Relaxed structures: P42/mnm MgF2(110) on P63mc AlN(10-10)

3 cells of MgF2(110) on 4 of AlN(10-10), with [001] along [1-210]; the film is strained by +2.5% and +2.2% in the plane and −0.7% along its normal. The learned potential PET-MAD placed the film on the substrate, for up to three pairs of terminations. DFT then relaxed up to 6 Å on each side of the interface, with the rest of the substrate held and the rest of the film rigid, and the same atoms of each slab alone.

The strained slab of P42/mnm MgF2(110) alone (72 F and 36 Mg atoms), relaxed in r2SCAN+rVV10:
108
Lattice="3.1016 0 0 0 19.8872 0 0 0 32" pbc="T T F"
F 1.751 3.852 6.649
F 1.751 10.481 6.649
F 1.751 17.11 6.649
F 0.201 1.775 7.817
Mg 0.2 3.852 7.758
F 0.201 5.928 7.816
F 0.201 8.405 7.817
Mg 0.2 10.481 7.758
F 0.201 12.557 7.816
F 0.201 15.034 7.817
Mg 0.2 17.11 7.758
F 0.201 19.186 7.816
Mg 1.752 0.537 8.005
Mg 1.752 7.166 8.005
Mg 1.752 13.795 8.005
F 1.751 3.853 9.168
F 1.751 10.482 9.168
F 1.751 17.111 9.168
F 1.752 0.537 9.918
F 1.752 7.166 9.918
F 1.752 13.795 9.918
Mg 1.752 3.852 11.127
Mg 1.752 10.481 11.127
Mg 1.752 17.11 11.127
Mg 0.201 0.537 11.198
F 0.201 2.541 11.164
F 0.201 5.162 11.164
Mg 0.201 7.166 11.198
F 0.201 9.171 11.164
F 0.201 11.791 11.164
Mg 0.201 13.795 11.198
F 0.201 15.8 11.164
F 0.201 18.42 11.164
F 1.752 0.538 12.434
F 1.752 7.167 12.434
F 1.752 13.796 12.434
F 1.752 3.849 13.128
F 1.752 10.479 13.128
F 1.752 17.108 13.128
Mg 1.752 0.537 14.39
F 0.201 1.842 14.393
Mg 0.201 3.851 14.39
F 0.202 5.86 14.387
Mg 1.752 7.166 14.39
F 0.201 8.471 14.393
Mg 0.201 10.48 14.39
F 0.202 12.489 14.387
Mg 1.752 13.795 14.39
F 0.201 15.1 14.393
Mg 0.201 17.109 14.39
F 0.202 19.119 14.387
F 1.752 3.853 15.653
F 1.752 10.482 15.653
F 1.752 17.111 15.653
F 1.752 0.535 16.347
F 1.752 7.164 16.347
F 1.752 13.793 16.347
Mg 0.201 0.537 17.61
F 0.202 2.546 17.607
Mg 1.752 3.851 17.609
F 0.201 5.157 17.613
Mg 0.201 7.166 17.61
F 0.202 9.175 17.607
Mg 1.752 10.48 17.609
F 0.201 11.786 17.613
Mg 0.201 13.795 17.61
F 0.202 15.804 17.607
Mg 1.752 17.11 17.609
F 0.201 18.415 17.613
F 1.752 0.538 18.872
F 1.752 7.167 18.872
F 1.752 13.796 18.872
F 1.752 3.849 19.566
F 1.752 10.479 19.566
F 1.752 17.108 19.566
F 0.201 1.848 20.847
Mg 0.201 3.853 20.801
F 0.202 5.856 20.841
F 0.201 8.477 20.847
Mg 0.201 10.482 20.801
F 0.202 12.485 20.841
F 0.201 15.106 20.847
Mg 0.201 17.111 20.801
F 0.202 19.114 20.841
Mg 1.751 0.537 20.875
Mg 1.751 7.166 20.875
Mg 1.751 13.795 20.875
F 1.752 3.853 22.082
F 1.752 10.482 22.082
F 1.752 17.111 22.082
F 1.749 0.535 22.837
F 1.749 7.164 22.837
F 1.749 13.794 22.837
Mg 1.754 3.851 23.992
Mg 1.754 10.48 23.992
Mg 1.754 17.109 23.992
Mg 0.199 0.535 24.232
F 0.203 2.611 24.189
F 0.203 5.089 24.191
Mg 0.199 7.164 24.232
F 0.203 9.24 24.189
F 0.203 11.718 24.191
Mg 0.199 13.793 24.232
F 0.203 15.869 24.189
F 0.203 18.347 24.191
F 1.749 0.54 25.357
F 1.749 7.169 25.357
F 1.749 13.798 25.357
